Relaxed surfaces of ZnAlInSe4 (I-4)

Miller indices refer to the conventional cell with roughly a = 5.5 Å, c = 11.5 Å. A slab's termination, or an adsorbate's site, needn't be the most stable one. Unless it was free, the lattice is the bulk crystal's, which may come from another functional.

A (100) slab (4 Al, 4 In, 16 Se and 4 Zn atoms), relaxed in r2SCAN+rVV10:
28
Lattice="5.5566 0 0 0 11.4085 0 0 0 25.7931" pbc="T T F"
Se 4.28 1.227 7.027
Se 1.278 4.435 7.163
In 2.826 2.769 8.345
Zn 5.234 0.442 8.984
Al 0.375 5.264 9.079
Se 1.507 7.159 9.934
Se 3.986 9.981 9.979
Se 1.4 1.507 10.249
Se 4.182 4.234 10.197
Zn 2.803 5.751 11.541
In 5.531 8.569 11.524
Al 2.751 11.396 11.487
Se 4.275 1.425 12.695
Se 1.229 4.294 12.779
Se 1.549 9.998 13.014
Se 4.06 7.129 13.098
Zn 5.532 0.047 14.252
In 2.804 2.865 14.269
Al 0.027 5.692 14.306
Se 1.378 7.211 15.544
Se 4.153 9.939 15.596
Se 4.349 4.277 15.814
Se 1.272 1.454 15.859
Al 2.404 10.968 16.714
Zn 3.101 6.146 16.809
In 5.509 8.474 17.448
Se 1.501 10.139 18.63
Se 4.055 6.931 18.766

A (102) slab (6 Al, 6 In, 24 Se and 6 Zn atoms), relaxed in r2SCAN+rVV10 with the first 14 atoms held:
42
Lattice="5.5566 0 0 0 15.9266 0 0 0 24.5341" pbc="T T F"
Se 3.998 10.138 11.192
Se 4.281 14.158 11.15
Al 0 4.086 11.273
In 0 8.068 11.273
Zn 0 12.049 11.273
Se 4.337 2.017 11.354
Se 4.054 5.958 11.394
Se 1.502 4.256 13.14
Se 1.219 0.236 13.182
Zn 2.778 2.147 13.263
Se 1.559 8.042 13.344
Al 2.778 10.111 13.263
In 2.778 14.092 13.263
Se 1.276 11.982 13.384
Se 4.386 9.801 6.544
Se 4.166 1.994 6.996
Se 4.051 6.024 7.161
Se 3.984 14.009 7.23
Al 5.182 7.904 7.672
In 5.236 11.818 7.707
Zn 5.255 0.152 7.839
Se 1.463 8.196 9.143
In 2.894 2.19 9.162
Se 1.185 4.151 9.179
Zn 2.817 5.988 9.209
Al 2.736 14.029 9.306
Se 1.602 11.885 9.384
Se 1.363 0.002 9.523
Se 4.129 6.223 15.085
Se 4.308 10.324 15.111
Zn 5.521 8.199 15.227
Al 0.035 0.195 15.334
In 0.068 3.983 15.303
Se 4.332 14.015 15.329
Se 3.987 2.025 15.411
Al 2.426 6.209 16.661
In 2.47 10.455 16.89
Zn 2.448 14.275 16.863
Se 1.257 0.305 17.285
Se 1.5 4.283 17.424
Se 1.283 8.172 17.36
Se 1.58 12.387 18.049

A (100) slab (6 Al, 6 In, 24 Se and 6 Zn atoms), relaxed in r2SCAN+rVV10 with the first 18 atoms held:
42
Lattice="5.5566 0 0 0 11.4085 0 0 0 31.3497" pbc="T T F"
Se 4.281 1.425 12.727
Se 1.219 4.279 12.783
Se 1.559 9.983 13.01
Se 4.054 7.129 13.066
Zn 0 0 14.286
In 2.778 2.852 14.286
Al 0 5.704 14.286
Se 1.502 7.129 15.505
Se 3.998 9.983 15.562
Se 1.276 1.425 15.845
Se 4.337 4.279 15.788
Al 2.778 0 17.064
Zn 2.778 5.704 17.064
In 0 8.556 17.064
Se 4.281 1.425 18.283
Se 1.219 4.279 18.34
Se 4.054 7.129 18.623
Se 1.559 9.983 18.566
Se 4.279 1.219 7.027
Se 1.281 4.426 7.157
In 2.822 2.757 8.346
Zn 5.236 0.444 8.986
Al 0.369 5.251 9.07
Se 1.509 7.143 9.924
Se 3.982 9.988 9.981
Se 4.185 4.216 10.197
Se 1.4 1.506 10.257
Al 2.764 0 11.503
Zn 2.792 5.724 11.531
In 5.542 8.574 11.503
Zn 5.543 0.02 19.818
In 2.793 2.869 19.847
Al 0.014 5.705 19.847
Se 1.378 7.21 21.093
Se 4.15 9.92 21.153
Se 1.269 1.439 21.426
Se 4.353 4.284 21.368
Al 2.409 10.956 22.28
Zn 3.099 6.148 22.364
In 5.513 8.462 23.004
Se 1.497 10.13 24.193
Se 4.056 6.923 24.323
